Relaxed crystal structures

LiIn(CN2)2 (Pbcn), relaxed in HSE06:
{"group": "Pbcn", "cell": {"a": 9.531, "b": 6.824, "c": 5.894}, "sites": [["Li", "4c", 0, 0.1076, 0.25], ["In", "4c", 0, 0.6305, 0.25], ["C", "8d", 0.2498, 0.1215, 0.5827], ["N", "8d", 0.1235, 0.1308, 0.5921], ["N", "8d", 0.1212, 0.391, 0.0721]]}

LiIn(CN2)2 (Pbcn), relaxed in r2SCANh:
{"group": "Pbcn", "cell": {"a": 9.546, "b": 6.751, "c": 5.857}, "sites": [["Li", "4c", 0, 0.1129, 0.25], ["In", "4c", 0, 0.6322, 0.25], ["C", "8d", 0.2504, 0.1219, 0.5832], ["N", "8d", 0.1242, 0.1292, 0.5911], ["N", "8d", 0.1206, 0.3886, 0.0744]]}

La2CSe (R-3m), relaxed in HSE06:
{"group": "R-3m", "cell": {"a": 4.028, "c": 21.053}, "sites": [["La", "6c", 0, 0, 0.2643], ["C", "3a", 0, 0, 0], ["Se", "3b", 0, 0, 0.5]]}
